Relaxed structures: Fm-3m CaO(100) on Fm-3m CaSe(100)

8 cells of CaO(100) on 5 of CaSe(100), with [010] along [01-3]; the film is strained by −2.4% and −2.4% in the plane and +1.4% along its normal. The learned potential PET-MAD placed the film on the substrate, for up to three pairs of terminations. DFT then relaxed up to 6 Å on each side of the interface, with the rest of the substrate held and the rest of the film rigid, and the same atoms of each slab alone.

The interface (99 Ca, 64 O and 35 Se atoms), relaxed in r2SCAN+rVV10:
198
Lattice="4.1864 8.3727 0 -8.3727 4.1864 0 0 0 51.2" pbc="T T F"
Se -2.093 2.092 6.687
Se -6.279 6.279 6.687
Se -2.093 6.279 6.687
Se 2.094 6.279 6.687
Se -2.093 10.465 6.687
Ca -8.372 4.185 6.799
Ca -4.186 4.185 6.799
Ca 0.001 4.185 6.799
Ca -4.186 8.372 6.799
Ca 0.001 8.372 6.799
Ca -2.093 2.093 9.652
Se -4.188 4.186 9.694
Se -0.002 4.186 9.694
Ca -6.279 6.279 9.652
Ca -2.093 6.279 9.652
Ca 2.094 6.279 9.652
Se -4.188 8.372 9.694
Se -0.002 8.372 9.694
Se 4.185 8.372 9.694
Ca -2.093 10.466 9.652
Ca 0 0 12.631
Se -2.093 2.093 12.631
Ca -4.186 4.186 12.631
Ca 0 4.186 12.631
Se -6.279 6.279 12.631
Se -2.093 6.28 12.631
Se 2.093 6.279 12.631
Ca -4.186 8.373 12.631
Ca 0 8.373 12.631
Se -2.093 10.466 12.631
Se 0 0 15.591
Ca -2.093 2.093 15.591
Se -4.186 4.186 15.591
Se 0 4.186 15.591
Ca -6.279 6.279 15.591
Ca -2.093 6.28 15.591
Ca 2.093 6.279 15.591
Se -4.186 8.373 15.591
Se 0 8.373 15.591
Ca -2.093 10.466 15.591
Ca 0 0 18.552
Se -2.093 2.093 18.552
Ca -4.186 4.186 18.552
Ca 0 4.186 18.552
Se -6.279 6.279 18.552
Se -2.093 6.28 18.552
Se 2.093 6.279 18.552
Ca -4.186 8.373 18.552
Ca 0 8.373 18.552
Se -2.093 10.466 18.552
Ca -2.09 2.095 21.539
Se -8.36 4.194 21.457
Se -4.192 4.183 21.456
Ca -6.284 6.309 21.506
Ca -2.043 6.269 21.5
Ca 2.051 6.294 21.498
Se -4.183 8.374 21.46
Ca -2.082 10.44 21.506
Se 0.012 4.176 21.56
Se -0.005 8.386 21.56
Ca -0.035 0.079 24.264
Ca -4.143 4.114 24.262
Ca -4.178 8.376 24.284
Se -2.142 6.212 24.431
Se 2.158 6.352 24.427
Se -6.198 6.273 24.528
Se -2.163 10.479 24.528
Se -2.088 2.097 24.569
Ca 0.144 4.3 24.724
Ca -0.124 8.266 24.723
O 0.452 4.625 27.096
O -0.409 7.947 27.092
Ca -1.625 5.793 27.411
Ca 1.672 6.779 27.407
Ca -5.767 7.794 27.543
Ca -2.56 8.965 27.54
Ca -0.547 2.543 27.566
Ca 0.598 10.029 27.561
O -2.634 3.74 27.685
Ca -4.734 4.761 27.703
O -3.662 6.873 27.664
O 2.686 8.831 27.68
O -4.664 9.887 27.661
Ca -3.587 11.999 27.7
O -6.834 5.734 27.795
O -1.487 11.025 27.791
O -1.51 5.797 29.931
O 1.559 6.776 29.93
O -0.516 2.645 29.992
Ca -2.589 3.692 29.992
O -4.678 4.743 30.047
Ca 0.53 4.714 29.994
Ca -6.798 5.767 30.048
Ca -3.632 6.834 29.982
O -5.771 7.869 29.985
Ca -0.48 7.859 29.994
O -2.553 8.891 29.985
Ca 2.639 8.879 29.99
Ca -4.691 9.926 29.981
O 0.567 9.927 29.991
Ca -1.525 10.991 30.046
O -3.644 12.015 30.045
Ca -0.498 2.623 32.418
O -2.591 3.67 32.418
Ca -4.685 4.716 32.418
O 0.548 4.716 32.418
O -6.778 5.763 32.418
Ca -1.545 5.763 32.418
O -3.638 6.81 32.418
Ca 1.595 6.81 32.418
Ca -5.731 7.856 32.418
O -0.498 7.856 32.418
Ca -2.591 8.903 32.418
O 2.642 8.903 32.418
O -4.685 9.949 32.418
Ca 0.548 9.949 32.418
O -1.545 10.996 32.418
Ca -3.638 12.043 32.418
O -0.498 2.623 34.848
Ca -2.591 3.67 34.848
O -4.685 4.716 34.848
Ca 0.548 4.716 34.848
Ca -6.778 5.763 34.848
O -1.545 5.763 34.848
Ca -3.638 6.81 34.848
O 1.595 6.81 34.848
O -5.731 7.856 34.848
Ca -0.498 7.856 34.848
O -2.591 8.903 34.848
Ca 2.642 8.903 34.848
Ca -4.685 9.949 34.848
O 0.548 9.949 34.848
Ca -1.545 10.996 34.848
O -3.638 12.043 34.848
Ca -0.498 2.623 37.279
O -2.591 3.67 37.279
Ca -4.685 4.716 37.279
O 0.548 4.716 37.279
O -6.778 5.763 37.279
Ca -1.545 5.763 37.279
O -3.638 6.81 37.279
Ca 1.595 6.81 37.279
Ca -5.731 7.856 37.279
O -0.498 7.856 37.279
Ca -2.591 8.903 37.279
O 2.642 8.903 37.279
O -4.685 9.949 37.279
Ca 0.548 9.949 37.279
O -1.545 10.996 37.279
Ca -3.638 12.043 37.279
O -0.498 2.623 39.709
Ca -2.591 3.67 39.709
O -4.685 4.716 39.709
Ca 0.548 4.716 39.709
Ca -6.778 5.763 39.709
O -1.545 5.763 39.709
Ca -3.638 6.81 39.709
O 1.595 6.81 39.709
O -5.731 7.856 39.709
Ca -0.498 7.856 39.709
O -2.591 8.903 39.709
Ca 2.642 8.903 39.709
Ca -4.685 9.949 39.709
O 0.548 9.949 39.709
Ca -1.545 10.996 39.709
O -3.638 12.043 39.709
Ca -0.497 2.622 42.126
O -2.591 3.67 42.112
Ca -4.684 4.715 42.126
O 0.549 4.717 42.112
O -6.777 5.763 42.112
Ca -1.544 5.762 42.126
O -3.638 6.81 42.112
Ca 1.596 6.808 42.126
Ca -5.73 7.855 42.126
O -0.498 7.856 42.112
Ca -2.591 8.902 42.126
O 2.642 8.903 42.112
O -4.684 9.95 42.112
Ca 0.549 9.948 42.126
O -1.545 10.996 42.112
Ca -3.637 12.041 42.126
O -0.498 2.621 44.489
Ca -2.59 3.667 44.528
O -4.684 4.714 44.489
Ca 0.55 4.714 44.528
Ca -6.776 5.76 44.528
O -1.544 5.761 44.489
Ca -3.636 6.807 44.528
O 1.595 6.807 44.489
O -5.731 7.854 44.489
Ca -0.496 7.853 44.528
O -2.591 8.901 44.489
Ca 2.644 8.9 44.528
Ca -4.683 9.947 44.528
O 0.549 9.947 44.489
Ca -1.543 10.993 44.528
O -3.637 12.04 44.489

The strained slab of Fm-3m CaO(100) alone (64 Ca and 64 O atoms), relaxed in r2SCAN+rVV10:
128
Lattice="4.1864 8.3727 0 -8.3727 4.1864 0 0 0 30.24" pbc="T T F"
Ca -0.495 2.625 6.666
O -2.588 3.672 6.692
Ca -4.681 4.718 6.666
O 0.551 4.718 6.692
O -6.775 5.765 6.692
Ca -1.542 5.765 6.666
O -3.635 6.812 6.692
Ca 1.598 6.812 6.666
Ca -5.728 7.858 6.666
O -0.495 7.858 6.691
Ca -2.588 8.905 6.666
O 2.645 8.905 6.692
O -4.682 9.951 6.692
Ca 0.551 9.951 6.666
O -1.542 10.998 6.691
Ca -3.635 12.045 6.666
O -0.495 2.626 9.05
Ca -2.588 3.672 9.061
O -4.682 4.719 9.05
Ca 0.551 4.719 9.06
Ca -6.775 5.765 9.061
O -1.542 5.765 9.05
Ca -3.635 6.812 9.06
O 1.598 6.812 9.05
O -5.728 7.859 9.05
Ca -0.495 7.858 9.06
O -2.589 8.905 9.05
Ca 2.644 8.905 9.061
Ca -4.682 9.951 9.061
O 0.551 9.952 9.05
Ca -1.542 10.998 9.061
O -3.635 12.045 9.05
Ca -0.496 2.626 11.475
O -2.589 3.673 11.475
Ca -4.682 4.719 11.475
O 0.551 4.719 11.475
O -6.775 5.766 11.475
Ca -1.542 5.766 11.475
O -3.635 6.813 11.475
Ca 1.598 6.813 11.475
Ca -5.729 7.859 11.475
O -0.496 7.859 11.475
Ca -2.589 8.906 11.475
O 2.644 8.906 11.475
O -4.682 9.952 11.475
Ca 0.551 9.952 11.475
O -1.542 10.999 11.475
Ca -3.635 12.046 11.475
O -0.496 2.626 13.905
Ca -2.589 3.673 13.905
O -4.682 4.719 13.905
Ca 0.551 4.719 13.905
Ca -6.775 5.766 13.905
O -1.542 5.766 13.905
Ca -3.635 6.813 13.905
O 1.598 6.813 13.905
O -5.729 7.859 13.905
Ca -0.496 7.859 13.905
O -2.589 8.906 13.905
Ca 2.644 8.906 13.905
Ca -4.682 9.952 13.905
O 0.551 9.952 13.905
Ca -1.542 10.999 13.905
O -3.635 12.046 13.905
Ca -0.496 2.626 16.336
O -2.589 3.673 16.336
Ca -4.682 4.719 16.336
O 0.551 4.719 16.336
O -6.775 5.766 16.336
Ca -1.542 5.766 16.336
O -3.635 6.813 16.336
Ca 1.598 6.813 16.336
Ca -5.729 7.859 16.336
O -0.496 7.859 16.336
Ca -2.589 8.906 16.336
O 2.644 8.906 16.336
O -4.682 9.952 16.336
Ca 0.551 9.952 16.336
O -1.542 10.999 16.336
Ca -3.635 12.046 16.336
O -0.496 2.626 18.766
Ca -2.589 3.673 18.766
O -4.682 4.719 18.766
Ca 0.551 4.719 18.766
Ca -6.775 5.766 18.766
O -1.542 5.766 18.766
Ca -3.635 6.813 18.766
O 1.598 6.813 18.766
O -5.729 7.859 18.766
Ca -0.496 7.859 18.766
O -2.589 8.906 18.766
Ca 2.644 8.906 18.766
Ca -4.682 9.952 18.766
O 0.551 9.952 18.766
Ca -1.542 10.999 18.766
O -3.635 12.046 18.766
Ca -0.495 2.625 21.183
O -2.588 3.673 21.169
Ca -4.681 4.718 21.183
O 0.551 4.72 21.169
O -6.775 5.766 21.169
Ca -1.541 5.765 21.183
O -3.635 6.813 21.169
Ca 1.599 6.811 21.183
Ca -5.728 7.858 21.183
O -0.495 7.859 21.169
Ca -2.588 8.905 21.183
O 2.644 8.906 21.169
O -4.682 9.953 21.169
Ca 0.552 9.951 21.183
O -1.542 10.999 21.169
Ca -3.635 12.044 21.183
O -0.495 2.624 23.546
O -4.681 4.717 23.546
O -1.542 5.764 23.546
O 1.598 6.81 23.546
O -5.728 7.857 23.546
O -2.588 8.903 23.546
O 0.552 9.95 23.546
O -3.635 12.043 23.546
Ca -2.587 3.67 23.585
Ca 0.553 4.717 23.585
Ca -6.773 5.763 23.585
Ca -3.633 6.81 23.585
Ca -0.494 7.857 23.585
Ca 2.646 8.903 23.585
Ca -4.68 9.95 23.585
Ca -1.54 10.996 23.585
